Relaxed point defects in ErAgTe2 (P3m1)

Each is one defect in a periodic cell, named by the atoms that it adds and removes. Nearby atoms may have rearranged, and its site needn't be the most stable one. Unless it was free, the lattice is the bulk crystal's, which may come from another functional.

Ag in place of one Te atom (Ag13Er12Te23, charge -3), relaxed in r2SCAN:
48
Lattice="8.882 0 -7.348 -4.441 7.692 -7.348 4.441 7.692 7.348" pbc="T T T"
Er 4.513 7.771 -14.262
Te 6.676 6.335 -9.194
Te 4.321 10.29 -9.172
Te 2.056 6.441 -8.887
Er 4.46 7.702 -7.609
Er 6.628 11.532 -7.628
Er 2.228 3.872 -7.359
Er 6.75 3.88 -7.357
Er 2.161 11.438 -7.343
Er -0.092 7.708 -6.912
Te 6.693 8.972 -5.81
Te 4.47 5.179 -5.66
Te 4.449 12.766 -5.655
Te 8.802 5.434 -5.59
Te 2.532 8.899 -5.552
Te 8.655 12.628 -5.572
Te 6.418 1.328 -5.467
Te 0.08 4.878 -5.459
Ag -2.218 8.977 -5.285
Ag 8.885 2.645 -4.958
Ag 0.076 10.232 -4.988
Ag -2.268 6.374 -4.922
Ag 2.157 6.374 -4.315
Ag 6.53 6.536 -4.298
Ag 8.867 10.092 -4.307
Ag 4.682 10.288 -4.298
Ag 6.616 14.153 -4.29
Ag 4.271 2.748 -4.169
Te 0.048 10.348 -1.846
Te 2.287 6.263 -1.566
Te 6.64 6.378 -1.579
Te 4.42 10.314 -1.587
Te 8.917 10.251 -1.587
Te 11.214 6.561 -1.545
Te 0.101 2.507 -1.442
Te 4.301 2.493 -1.441
Te 2.221 14.233 -1.43
Er 0.001 7.727 -0.304
Er 4.422 7.7 -0.019
Er 8.899 7.676 -0.01
Er 2.142 11.613 0.003
Er 2.254 3.759 0.429
Te 2.167 8.966 1.683
Te 6.674 8.981 1.774
Te 4.599 5.343 1.882
Ag 2.266 6.352 3.057
Ag 6.908 6.481 3.189
Ag 4.382 9.962 3.177

Ag in place of one Te atom (Ag13Er12Te23, charge -2, atomic moments summing to 0.6 μB), loosely relaxed in r2SCAN:
48
Lattice="8.882 0 -7.348 -4.441 7.692 -7.348 4.441 7.692 7.348" pbc="T T T"
Er 4.525 7.756 -14.346
Te 6.65 6.389 -9.157
Te 4.364 10.259 -9.126
Te 2.148 6.418 -8.907
Er 4.481 7.706 -7.477
Er 6.594 11.533 -7.525
Er 6.737 3.905 -7.366
Er 2.217 11.468 -7.342
Er -0.053 7.623 -7.076
Te 6.682 9.003 -5.698
Te 4.455 5.122 -5.614
Te 8.733 12.668 -5.553
Te 4.447 12.803 -5.598
Te 6.479 1.336 -5.458
Te 0.098 4.872 -5.493
Te 8.804 5.416 -5.538
Te 2.346 8.925 -5.534
Ag -2.146 9.012 -5.459
Ag 8.934 2.651 -5.083
Ag -2.199 6.415 -5.023
Ag 0.055 10.287 -4.582
Ag 4.533 10.268 -4.351
Ag 2.185 6.365 -4.343
Ag 6.499 6.529 -4.294
Ag 8.906 10.134 -4.296
Ag 6.654 14.156 -4.313
Ag 4.29 2.655 -4.133
Te 0.007 10.327 -1.753
Te 2.254 6.34 -1.593
Te 6.651 6.382 -1.578
Te 8.941 10.243 -1.588
Te 4.426 10.294 -1.62
Te 0.071 2.524 -1.488
Te 11.201 6.516 -1.527
Te 2.203 14.178 -1.508
Te 4.332 2.502 -1.411
Er -0.029 7.709 -0.215
Er 4.434 7.715 -0.022
Er 8.903 7.681 0.003
Er 6.685 11.54 -0.042
Er 2.184 11.59 -0.005
Er 2.189 3.849 0.274
Te 2.186 8.962 1.686
Te 4.52 5.246 1.826
Te 6.674 8.965 1.76
Ag 2.268 6.401 3.08
Ag 6.777 6.449 3.119
Ag 4.405 9.985 3.154

Ag in place of one Te atom (Ag13Er12Te23, charge -4, atomic moments summing to 0.6 μB), relaxed in r2SCAN:
48
Lattice="8.882 0 -7.348 -4.441 7.692 -7.348 4.441 7.692 7.348" pbc="T T T"
Er 4.569 7.79 -14.258
Te 6.678 6.33 -9.156
Te 4.327 10.304 -9.121
Te 2.064 6.451 -8.91
Er 4.458 7.697 -7.606
Er 6.633 11.555 -7.599
Er 2.248 3.878 -7.377
Er 6.772 3.835 -7.333
Er 2.118 11.438 -7.307
Er -0.156 7.757 -6.944
Te 6.692 8.975 -5.816
Te 4.459 5.189 -5.669
Te 8.82 5.411 -5.617
Te 2.518 8.881 -5.57
Te 8.659 12.621 -5.571
Te 4.458 12.78 -5.645
Te 6.398 1.357 -5.471
Te 0.092 4.879 -5.483
Ag -2.22 8.966 -5.363
Ag 0.071 10.241 -4.93
Ag 8.898 2.629 -4.821
Ag -2.263 6.375 -4.849
Ag 2.129 6.388 -4.299
Ag 6.548 6.525 -4.307
Ag 8.884 10.072 -4.304
Ag 4.658 10.279 -4.309
Ag 6.662 14.195 -4.302
Ag 4.211 2.787 -4.185
Te 0.046 10.363 -1.815
Te 2.28 6.262 -1.571
Te 6.65 6.37 -1.593
Te 8.925 10.233 -1.594
Te 4.425 10.327 -1.605
Te 0.079 2.506 -1.467
Te 4.332 2.512 -1.486
Te 11.226 6.56 -1.541
Te 2.209 14.209 -1.465
Er 0.017 7.736 -0.294
Er 4.429 7.715 -0.062
Er 8.908 7.654 -0.008
Er 2.168 11.654 0.033
Er 2.244 3.664 0.412
Te 2.188 8.95 1.669
Te 6.667 8.973 1.749
Te 4.571 5.361 1.848
Ag 2.239 6.311 3.084
Ag 6.885 6.471 3.175
Ag 4.385 9.963 3.173

Ag in place of one Er atom (Ag13Er11Te24, charge -2), relaxed in r2SCAN:
48
Lattice="8.882 0 -7.348 -4.441 7.692 -7.348 4.441 7.692 7.348" pbc="T T T"
Te 2.223 6.426 -8.933
Te 6.648 6.408 -8.929
Te 4.464 10.264 -8.925
Er 6.637 3.782 -7.327
Er 2.207 3.862 -7.333
Er -0.043 7.744 -7.339
Er 4.444 7.698 -7.332
Er 8.878 7.671 -7.335
Er 2.241 11.541 -7.333
Er 6.736 11.562 -7.316
Te 6.689 1.267 -5.592
Te 8.849 5.099 -5.562
Te 0.007 5.172 -5.562
Te -2.222 8.966 -5.595
Te 4.473 12.791 -5.555
Te 8.889 12.835 -5.583
Te 4.422 5.132 -5.542
Te 6.677 8.94 -5.534
Te 2.243 8.989 -5.54
Ag 4.559 2.49 -4.38
Ag -0.094 10.178 -4.363
Ag 8.891 10.375 -4.366
Ag 8.9 2.51 -4.332
Ag -2.248 6.427 -4.339
Ag 2.227 6.417 -4.295
Ag 6.657 6.379 -4.287
Ag 4.47 10.235 -4.291
Ag 6.692 14.111 -4.341
Te -0.006 2.763 -1.651
Te 4.448 2.612 -1.61
Te 10.966 6.337 -1.626
Te 2.237 6.412 -1.553
Te 0.027 10.235 -1.594
Te 8.841 10.238 -1.597
Te 2.363 14.018 -1.631
Te 6.669 6.429 -1.546
Te 4.421 10.254 -1.547
Er 2.217 3.79 0.05
Er 4.445 7.687 0.061
Er 8.942 7.711 0.064
Er 2.174 11.569 0.064
Te 4.468 5.118 1.814
Te 2.207 8.94 1.816
Te 6.653 8.995 1.815
Ag 2.19 6.347 2.996
Ag 6.709 6.405 2.995
Ag 4.417 10.294 2.973
Ag 4.45 7.725 5.904

Er in place of one Te atom (Ag12Er13Te23, charge +1), relaxed in r2SCAN:
48
Lattice="8.882 0 -7.348 -4.441 7.692 -7.348 4.441 7.692 7.348" pbc="T T T"
Er 4.483 7.75 -14.513
Er 6.682 8.988 -10.823
Te 6.621 6.482 -9.132
Te 4.457 10.223 -9.136
Te 2.244 6.364 -9.018
Er 6.593 3.855 -7.409
Er 0.021 7.544 -7.403
Er 4.406 7.688 -7.315
Er 8.838 7.655 -7.284
Er 6.625 11.611 -7.34
Te 6.539 1.342 -5.557
Te 0.06 4.956 -5.574
Te 4.371 5.084 -5.604
Te 2.095 8.975 -5.598
Te 6.579 9.036 -5.569
Te 4.385 12.814 -5.631
Te 8.711 5.228 -5.545
Te 8.875 12.767 -5.536
Ag -2.106 6.863 -5.411
Ag 9.233 2.425 -5.273
Ag 6.638 14.11 -4.452
Ag 2.188 6.44 -4.353
Ag 6.476 6.493 -4.366
Ag 8.862 10.198 -4.393
Ag 4.326 10.266 -4.365
Ag 4.314 2.555 -4.244
Ag 1.709 11.245 -3.648
Te -0.072 10.221 -1.71
Te 8.854 10.249 -1.663
Te -0.051 2.527 -1.588
Te 2.144 6.403 -1.593
Te 6.603 6.375 -1.635
Te 11.172 6.449 -1.6
Te 4.366 10.184 -1.631
Te 2.148 14.056 -1.592
Te 4.27 2.485 -1.507
Er 6.61 3.795 -0.117
Er 8.885 7.694 -0.096
Er 6.628 11.494 -0.075
Er 2.065 3.874 0.038
Er 4.409 7.609 0.035
Er 2.228 11.493 0.043
Te 6.656 8.877 1.741
Te 4.375 4.957 1.776
Te 2.194 8.922 1.793
Ag 2.183 6.32 2.984
Ag 6.541 6.332 3.008
Ag 4.469 10.116 3.022

Er in place of one Te atom (Ag12Er13Te23, charge +3), loosely relaxed in r2SCAN:
48
Lattice="8.882 0 -7.348 -4.441 7.692 -7.348 4.441 7.692 7.348" pbc="T T T"
Er 6.626 8.945 -10.454
Te 2.363 6.34 -8.992
Te 6.674 6.449 -9.009
Te 4.446 10.185 -9.032
Er 0.151 7.629 -7.627
Er 6.59 3.761 -7.396
Er 2.173 3.849 -7.28
Er 4.441 7.661 -7.181
Er 6.596 11.533 -7.18
Er 8.885 7.582 -7.12
Ag 9.568 2.011 -5.69
Ag -2.335 7.356 -5.698
Te 6.695 1.228 -5.627
Te 8.892 4.87 -5.557
Te 2.075 8.956 -5.611
Te 8.897 12.889 -5.597
Te 4.451 5.074 -5.521
Te -0.169 5.339 -5.519
Te 4.368 12.825 -5.543
Te 6.622 8.968 -5.42
Ag 4.461 2.456 -4.429
Ag 6.741 6.342 -4.369
Ag 2.244 6.381 -4.399
Ag 8.865 10.329 -4.37
Ag 6.637 14.023 -4.391
Ag 4.271 10.26 -4.328
Ag 1.466 11.082 -3.775
Te 4.419 2.557 -1.674
Te 10.82 6.215 -1.724
Te -0.021 2.513 -1.64
Te 6.582 6.391 -1.617
Te 2.15 6.546 -1.638
Te -0.073 10.174 -1.595
Te 4.394 10.276 -1.58
Te 8.771 10.277 -1.615
Te 2.163 14.099 -1.61
Er 2.216 3.978 -0.256
Er 12.994 7.516 -0.311
Er 6.612 3.855 -0.038
Er 4.419 7.69 0.023
Er 8.781 7.719 -0.035
Er 2.233 11.543 0.059
Te 4.33 4.967 1.753
Te 6.59 8.942 1.839
Te 2.21 8.993 1.858
Ag 2.123 6.391 2.868
Ag 4.443 10.422 2.934
Ag 6.5 6.3 2.981

Er in place of one Te atom (Ag12Er13Te23, charge +5), loosely relaxed in r2SCAN:
48
Lattice="8.882 0 -7.348 -4.441 7.692 -7.348 4.441 7.692 7.348" pbc="T T T"
Er 6.667 8.963 -10.334
Te 2.53 6.297 -9.08
Te 6.715 6.48 -8.913
Te 4.476 10.179 -8.937
Er 0.242 7.574 -7.866
Er 6.661 3.665 -7.353
Er 4.407 7.603 -7.111
Er 8.975 7.726 -7.104
Er 6.599 11.61 -7.125
Te 6.812 1.092 -5.708
Te 9 4.992 -5.715
Te 0.063 5.359 -5.691
Te 2.031 8.933 -5.71
Te 8.942 13.005 -5.719
Te 4.306 12.819 -5.581
Te 4.522 5.018 -5.548
Te 6.646 8.988 -5.47
Ag 4.621 2.385 -4.5
Ag 6.797 6.329 -4.463
Ag 8.896 10.425 -4.467
Ag 2.431 6.443 -4.423
Ag 4.26 10.215 -4.446
Ag 6.598 13.861 -4.424
Ag 8.028 2.962 -4.117
Ag -2.163 5.465 -4.09
Ag 0.921 10.862 -4.06
Te 10.84 6.196 -1.754
Te 0.009 2.571 -1.737
Te 4.423 2.58 -1.744
Te 6.588 6.385 -1.707
Te 2.152 6.741 -1.725
Te 8.913 10.249 -1.707
Te 4.446 10.331 -1.694
Te 2.217 14.104 -1.738
Te -0.081 10.274 -1.582
Er 2.213 4.137 -0.513
Er 8.761 7.694 -0.108
Er 4.481 7.796 -0.072
Er 6.718 11.455 -0.057
Er 6.509 3.925 -0.012
Er 2.362 11.628 -0.006
Te 4.209 5.061 1.646
Te 6.662 8.96 1.794
Te 2.279 9.103 1.807
Ag 6.423 6.315 2.861
Ag 2.076 6.571 2.895
Ag 4.522 10.501 2.852
Er 4.199 7.551 6.819

Er in place of one Te atom (Ag12Er13Te23, charge -1), loosely relaxed in r2SCAN:
48
Lattice="8.882 0 -7.348 -4.441 7.692 -7.348 4.441 7.692 7.348" pbc="T T T"
Er 4.495 7.729 -14.362
Er 6.645 9.011 -10.977
Te 6.669 6.449 -9.158
Te 4.422 10.232 -9.143
Te 2.107 6.471 -8.898
Er 6.681 3.888 -7.412
Er 4.435 7.668 -7.408
Er 2.24 11.508 -7.371
Er 6.626 11.551 -7.422
Er -0.08 7.724 -6.997
Te 6.665 8.973 -5.655
Te 4.419 5.098 -5.62
Te 4.445 12.868 -5.62
Te 6.442 1.349 -5.536
Te 0.043 4.923 -5.508
Te 8.789 5.31 -5.547
Te 2.43 8.974 -5.519
Te 8.771 12.648 -5.539
Ag 9.057 2.466 -5.266
Ag -2.238 6.646 -5.203
Ag -0.169 10.151 -5.209
Ag 6.511 6.466 -4.35
Ag 4.593 10.371 -4.353
Ag 2.174 6.403 -4.344
Ag 8.906 10.078 -4.35
Ag 6.698 14.178 -4.315
Ag 4.27 2.595 -4.158
Te -0.019 10.281 -1.805
Te 2.224 6.284 -1.575
Te 6.659 6.365 -1.637
Te 11.202 6.477 -1.574
Te 4.404 10.283 -1.639
Te 8.899 10.287 -1.643
Te 0.083 2.521 -1.455
Te 4.361 2.518 -1.442
Te 2.217 14.194 -1.447
Er 0.027 7.711 -0.08
Er 4.432 7.671 -0.081
Er 8.899 7.702 -0.093
Er 6.637 11.556 -0.06
Er 2.191 11.545 -0.04
Er 2.238 3.764 0.345
Te 2.253 8.965 1.72
Te 6.666 8.968 1.697
Te 4.604 5.284 1.83
Ag 2.262 6.359 3.003
Ag 6.793 6.531 3.184
Ag 4.508 10.086 3.169

Er in place of one Te atom (Ag12Er13Te23, charge -3), relaxed in r2SCAN:
48
Lattice="8.882 0 -7.348 -4.441 7.692 -7.348 4.441 7.692 7.348" pbc="T T T"
Er 4.512 7.793 -14.317
Er 6.665 8.989 -10.986
Te 6.666 6.431 -9.17
Te 4.42 10.261 -9.193
Te 2.079 6.496 -8.914
Er 4.457 7.714 -7.473
Er 6.751 3.944 -7.404
Er 2.24 11.422 -7.37
Er 6.607 11.512 -7.421
Er -0.104 7.733 -6.949
Te 4.403 5.089 -5.666
Te 6.667 8.967 -5.652
Te 4.438 12.881 -5.656
Te 8.831 5.36 -5.551
Te 6.418 1.394 -5.536
Te 0.023 4.872 -5.539
Te 2.445 8.904 -5.515
Te 8.733 12.647 -5.544
Ag 9.057 2.511 -5.21
Ag -2.255 6.623 -5.235
Ag -0.136 10.163 -5.219
Ag 6.489 6.416 -4.375
Ag 8.968 10.075 -4.382
Ag 4.566 10.396 -4.396
Ag 2.076 6.359 -4.333
Ag 6.717 14.244 -4.32
Ag 4.176 2.621 -4.163
Te -0.03 10.291 -1.816
Te 6.679 6.331 -1.66
Te 4.38 10.3 -1.675
Te 8.939 10.304 -1.665
Te 2.211 6.259 -1.584
Te 0.113 2.52 -1.469
Te 4.34 2.495 -1.461
Te 11.232 6.482 -1.543
Te 2.209 14.207 -1.448
Er 4.446 7.662 -0.16
Er -0.001 7.713 -0.135
Er 8.915 7.72 -0.123
Er 6.641 11.57 -0.119
Er 2.14 11.552 -0.025
Er 2.252 3.742 0.394
Te 6.652 8.978 1.605
Te 2.278 8.922 1.681
Te 4.638 5.316 1.781
Ag 2.322 6.285 3.055
Ag 6.811 6.584 3.196
Ag 4.508 10.023 3.179

Er in place of one Te atom (Ag12Er13Te23, charge +2, atomic moments summing to 0.7 μB), relaxed in r2SCAN:
48
Lattice="8.882 0 -7.348 -4.441 7.692 -7.348 4.441 7.692 7.348" pbc="T T T"
Er 6.666 8.996 -10.545
Te 2.299 6.364 -8.974
Te 6.632 6.474 -9.037
Te 4.443 10.192 -9.045
Er 0.092 7.622 -7.497
Er 6.582 3.815 -7.409
Er 4.405 7.681 -7.193
Er 6.605 11.54 -7.219
Er 8.852 7.579 -7.142
Te 6.674 1.267 -5.633
Ag 9.557 2.04 -5.592
Te 8.799 4.965 -5.553
Ag -2.313 7.296 -5.643
Te 2.062 9.003 -5.562
Te 4.387 12.83 -5.577
Te 8.887 12.869 -5.576
Te 4.405 5.075 -5.533
Te -0.098 5.193 -5.517
Te 6.605 8.997 -5.443
Ag 4.443 2.461 -4.375
Ag 2.221 6.431 -4.381
Ag 6.654 6.385 -4.376
Ag 8.867 10.31 -4.372
Ag 6.631 14.079 -4.389
Ag 4.317 10.269 -4.333
Ag 1.699 11.236 -3.55
Te 10.895 6.252 -1.729
Te -0.029 2.521 -1.624
Te 4.367 2.527 -1.621
Te 6.581 6.388 -1.621
Te 2.138 6.486 -1.609
Te -0.06 10.181 -1.592
Te 4.369 10.224 -1.582
Te 8.776 10.285 -1.621
Te 2.168 14.058 -1.612
Er 13.057 7.547 -0.244
Er 6.615 3.834 -0.064
Er 2.178 3.931 -0.127
Er 8.81 7.722 -0.065
Er 4.404 7.635 0.049
Er 2.235 11.516 0.091
Er 6.578 11.546 0.051
Te 4.367 4.938 1.786
Te 6.628 8.902 1.797
Te 2.203 8.958 1.862
Ag 2.127 6.337 2.843
Ag 6.527 6.315 2.979
Ag 4.479 10.315 2.953

Er in place of one Te atom (Ag12Er13Te23, charge +4, atomic moments summing to 0.5 μB), loosely relaxed in r2SCAN:
48
Lattice="8.882 0 -7.348 -4.441 7.692 -7.348 4.441 7.692 7.348" pbc="T T T"
Er 6.72 8.909 -10.47
Te 4.464 10.194 -9.153
Te 2.409 6.31 -9.098
Te 6.678 6.467 -8.92
Er 0.184 7.598 -7.78
Er 6.603 3.736 -7.329
Er 6.594 11.585 -7.288
Er 4.354 7.68 -7.211
Er 8.957 7.715 -7.148
Te 0.017 5.322 -5.679
Te 2.009 9.001 -5.701
Te 4.328 12.808 -5.666
Te 8.882 12.941 -5.692
Te 6.655 1.203 -5.623
Te 4.413 5.084 -5.588
Te 8.85 5.086 -5.584
Te 6.602 9.022 -5.556
Ag 9.066 2.394 -4.828
Ag 6.621 6.428 -4.455
Ag 8.852 10.367 -4.456
Ag 6.568 13.962 -4.473
Ag 4.44 2.495 -4.441
Ag 2.342 6.531 -4.388
Ag 4.277 10.233 -4.424
Ag -2.207 5.396 -4.072
Ag 1.641 11.229 -3.719
Te 10.937 6.315 -1.757
Te -0.041 2.592 -1.674
Te 4.303 2.582 -1.687
Te 6.566 6.422 -1.708
Te 2.133 6.552 -1.657
Te -0.044 10.239 -1.666
Te 4.379 10.261 -1.676
Te 8.869 10.275 -1.697
Te 2.15 14.138 -1.667
Er 13.071 7.645 -0.29
Er 2.124 4.021 -0.191
Er 6.531 3.892 -0.135
Er 8.767 7.696 -0.132
Er 6.653 11.467 -0.063
Er 4.42 7.693 -0.014
Er 2.284 11.604 -0.007
Te 4.333 4.979 1.727
Te 6.611 8.947 1.761
Te 2.247 9.076 1.822
Ag 2.177 6.469 2.828
Ag 6.505 6.354 2.931
Ag 4.492 10.466 2.913

Er in place of one Te atom (Ag12Er13Te23, charge -2, atomic moments summing to 0.6 μB), relaxed in r2SCAN:
48
Lattice="8.882 0 -7.348 -4.441 7.692 -7.348 4.441 7.692 7.348" pbc="T T T"
Er 4.503 7.765 -14.332
Er 6.669 8.998 -10.985
Te 6.673 6.438 -9.173
Te 4.43 10.253 -9.175
Te 2.091 6.485 -8.923
Er 4.446 7.689 -7.458
Er 6.715 3.919 -7.407
Er 2.238 11.469 -7.384
Er 6.617 11.545 -7.417
Er -0.087 7.722 -6.984
Te 4.404 5.098 -5.656
Te 6.669 8.969 -5.665
Te 4.43 12.878 -5.645
Te 6.425 1.376 -5.539
Te 0.039 4.888 -5.529
Te 8.811 5.335 -5.55
Te 2.441 8.94 -5.53
Te 8.757 12.65 -5.537
Ag 9.054 2.487 -5.207
Ag -2.235 6.633 -5.222
Ag -0.154 10.157 -5.24
Ag 6.491 6.443 -4.375
Ag 8.946 10.071 -4.378
Ag 4.589 10.389 -4.386
Ag 2.119 6.387 -4.343
Ag 6.699 14.211 -4.335
Ag 4.21 2.617 -4.17
Te -0.033 10.289 -1.81
Te 6.673 6.35 -1.66
Te 4.391 10.294 -1.668
Te 8.927 10.293 -1.663
Te 2.216 6.264 -1.588
Te 11.221 6.483 -1.556
Te 0.095 2.516 -1.464
Te 4.349 2.505 -1.458
Te 2.209 14.2 -1.448
Er 0.021 7.71 -0.119
Er 4.437 7.663 -0.138
Er 8.911 7.714 -0.115
Er 6.644 11.562 -0.108
Er 2.166 11.54 -0.032
Er 2.235 3.749 0.365
Te 6.657 8.97 1.63
Te 2.27 8.936 1.696
Te 4.615 5.301 1.794
Ag 2.291 6.311 3.037
Ag 6.789 6.567 3.19
Ag 4.507 10.041 3.175

Er in place of one Ag atom (Ag11Er13Te24, charge +2), relaxed in r2SCAN:
48
Lattice="8.882 0 -7.348 -4.441 7.692 -7.348 4.441 7.692 7.348" pbc="T T T"
Te 2.301 6.426 -8.942
Te 6.635 6.516 -8.942
Te 4.435 10.253 -8.735
Er 6.604 3.869 -7.584
Er 0.077 7.644 -7.402
Er 4.439 7.626 -7.168
Er 2.161 11.568 -7.176
Er 6.714 11.573 -7.183
Te 6.699 1.286 -5.664
Te 8.864 5.098 -5.656
Te 4.492 5.02 -5.566
Te 0.013 5.152 -5.572
Te -2.248 8.999 -5.645
Te 8.94 12.917 -5.563
Te 2.174 8.951 -5.486
Te 6.691 8.958 -5.482
Te 4.444 12.857 -5.49
Ag 2.31 6.343 -4.403
Ag 4.427 10.248 -4.384
Ag 8.901 10.349 -4.416
Ag 4.445 2.463 -4.321
Er 8.874 2.571 -4.264
Ag -2.141 6.428 -4.314
Ag 6.619 6.395 -4.332
Ag -0.001 10.297 -4.321
Ag 6.691 14.075 -4.328
Te -0.001 2.572 -1.727
Te 2.187 6.489 -1.656
Te 8.828 10.2 -1.664
Te 2.291 14.089 -1.667
Te 4.524 2.544 -1.598
Te 6.619 6.336 -1.597
Te 11.026 6.35 -1.598
Te -0.042 10.334 -1.588
Te 4.435 10.264 -1.629
Er 2.262 3.891 -0.225
Er 8.791 7.644 -0.046
Er 4.43 7.716 -0.02
Er -0.002 7.797 -0.042
Er 2.247 11.545 -0.008
Er 6.648 11.521 -0.024
Te 4.327 5.133 1.782
Te 2.201 8.965 1.778
Te 6.676 8.964 1.773
Ag 6.576 6.375 2.926
Ag 4.442 10.254 2.874
Ag 2.147 6.455 3.03
Er 4.456 7.638 7.115

Er in place of one Ag atom (Ag11Er13Te24, charge +1, atomic moments summing to 0.6 μB), relaxed in r2SCAN:
48
Lattice="8.882 0 -7.348 -4.441 7.692 -7.348 4.441 7.692 7.348" pbc="T T T"
Te 6.637 6.496 -8.959
Te 2.276 6.429 -8.939
Te 4.441 10.255 -8.791
Er 6.62 3.862 -7.56
Er 0.002 7.658 -7.408
Er 4.432 7.638 -7.204
Er 2.176 11.561 -7.213
Er 6.695 11.592 -7.223
Te 6.595 1.306 -5.622
Te 4.482 5.032 -5.576
Te 0.011 5.148 -5.573
Te 8.86 5.078 -5.64
Te -2.126 9.018 -5.624
Te 2.221 8.953 -5.522
Te 6.706 8.951 -5.516
Te 4.444 12.853 -5.489
Te 8.928 12.889 -5.539
Er 8.89 2.475 -4.352
Ag 2.307 6.355 -4.406
Ag 4.46 10.244 -4.386
Ag 8.913 10.325 -4.396
Ag 4.347 2.465 -4.333
Ag -2.155 6.434 -4.341
Ag 6.606 6.396 -4.323
Ag 0.092 10.314 -4.324
Ag 6.691 14.09 -4.329
Te 0 2.568 -1.705
Te 2.188 6.468 -1.661
Te 4.515 2.555 -1.613
Te 6.657 6.352 -1.591
Te 11.078 6.376 -1.59
Te 8.83 10.207 -1.65
Te -0.041 10.326 -1.592
Te 4.426 10.268 -1.632
Te 2.226 14.1 -1.64
Er 2.266 3.878 -0.197
Er 0 7.777 -0.053
Er 0.009 0.033 -0.047
Er 4.444 7.705 -0.042
Er 8.866 7.655 -0.018
Er 6.644 11.522 -0.023
Er 2.231 11.561 -0.014
Te 4.346 5.14 1.762
Te 2.196 8.948 1.757
Te 6.62 8.947 1.752
Ag 4.411 10.256 2.893
Ag 2.149 6.433 3.036
Ag 6.575 6.37 2.957

One interstitial Ag atom (Ag25Er24Te48, charge +1), relaxed in r2SCAN:
97
Lattice="0 0 14.6961 13.323 7.692 0 0 15.3841 0" pbc="T T T"
Er 4.447 7.71 0.005
Er 8.864 7.69 0.005
Er 6.671 11.524 0.006
Er 8.898 15.384 0.01
Er 13.314 15.398 0.01
Er 11.094 19.217 0.01
Te 2.219 1.282 1.667
Te 0.005 5.12 1.786
Te 4.427 5.127 1.782
Te 8.877 5.128 1.792
Te 2.219 8.979 1.792
Te 6.658 8.973 1.801
Te 11.104 8.969 1.782
Te 4.439 12.831 1.784
Te 8.882 12.82 1.792
Te 6.648 16.661 1.785
Te 11.098 16.667 1.805
Te 13.32 20.522 1.785
Ag -0.001 2.553 2.986
Ag 4.437 2.569 2.986
Ag 2.217 6.415 2.997
Ag 6.655 6.404 2.989
Ag 11.097 6.407 2.997
Ag 0.001 10.262 2.992
Ag 4.439 10.263 2.99
Ag 8.886 10.254 2.99
Ag 2.221 14.103 2.989
Ag 6.665 14.101 2.998
Ag 11.108 14.095 2.991
Ag 8.873 17.946 2.989
Ag 2.223 1.286 4.542
Te 2.22 6.404 5.743
Te 6.668 6.406 5.736
Te 0.009 10.253 5.739
Te 4.435 10.252 5.737
Te 8.883 10.263 5.736
Te 6.657 14.106 5.743
Te 11.097 14.097 5.737
Te 8.883 17.954 5.736
Te 11.11 21.796 5.741
Te 4.48 2.587 5.754
Te 13.287 10.277 5.755
Te 2.224 14.061 5.756
Er 4.451 7.691 7.339
Er 8.88 7.702 7.337
Er 6.654 11.533 7.338
Er 8.886 15.394 7.339
Er 13.313 15.383 7.34
Er 11.109 19.224 7.339
Er 2.219 3.873 7.382
Er 6.726 3.884 7.391
Er 13.302 7.68 7.381
Er 2.223 11.466 7.394
Er 11.038 11.576 7.393
Er 4.464 15.375 7.382
Te 2.219 1.284 9.123
Te 4.449 5.126 9.139
Te 8.894 5.138 9.148
Te 2.219 8.957 9.15
Te 6.659 8.974 9.129
Te 11.095 8.985 9.137
Te 0.005 12.81 9.138
Te 4.431 12.815 9.138
Te 8.864 12.828 9.149
Te 13.308 12.818 9.139
Te 6.664 16.678 9.139
Te 11.099 16.667 9.132
Ag 0.001 2.562 10.344
Ag 4.438 2.561 10.348
Ag 2.219 6.384 10.33
Ag 6.667 6.417 10.347
Ag 11.124 6.421 10.328
Ag 4.441 10.248 10.345
Ag 8.873 10.257 10.347
Ag 2.219 14.105 10.345
Ag 6.64 14.114 10.328
Ag 11.091 14.107 10.35
Ag 13.322 17.937 10.352
Ag 8.891 17.953 10.351
Te -0.001 2.565 13.084
Te 4.441 2.562 13.087
Te 6.653 6.412 13.088
Te 2.219 6.462 13.066
Te 8.884 10.247 13.088
Te 4.445 10.261 13.086
Te 2.222 14.099 13.084
Te 6.708 14.075 13.065
Te 11.107 14.103 13.09
Te 8.881 17.94 13.091
Te 13.318 17.952 13.092
Te 11.059 21.766 13.067
Er 2.219 3.915 14.637
Er 13.263 7.659 14.635
Er 4.501 15.349 14.636
Er 6.664 3.849 14.692
Er 2.221 11.535 14.692
Er 11.098 11.54 14.691
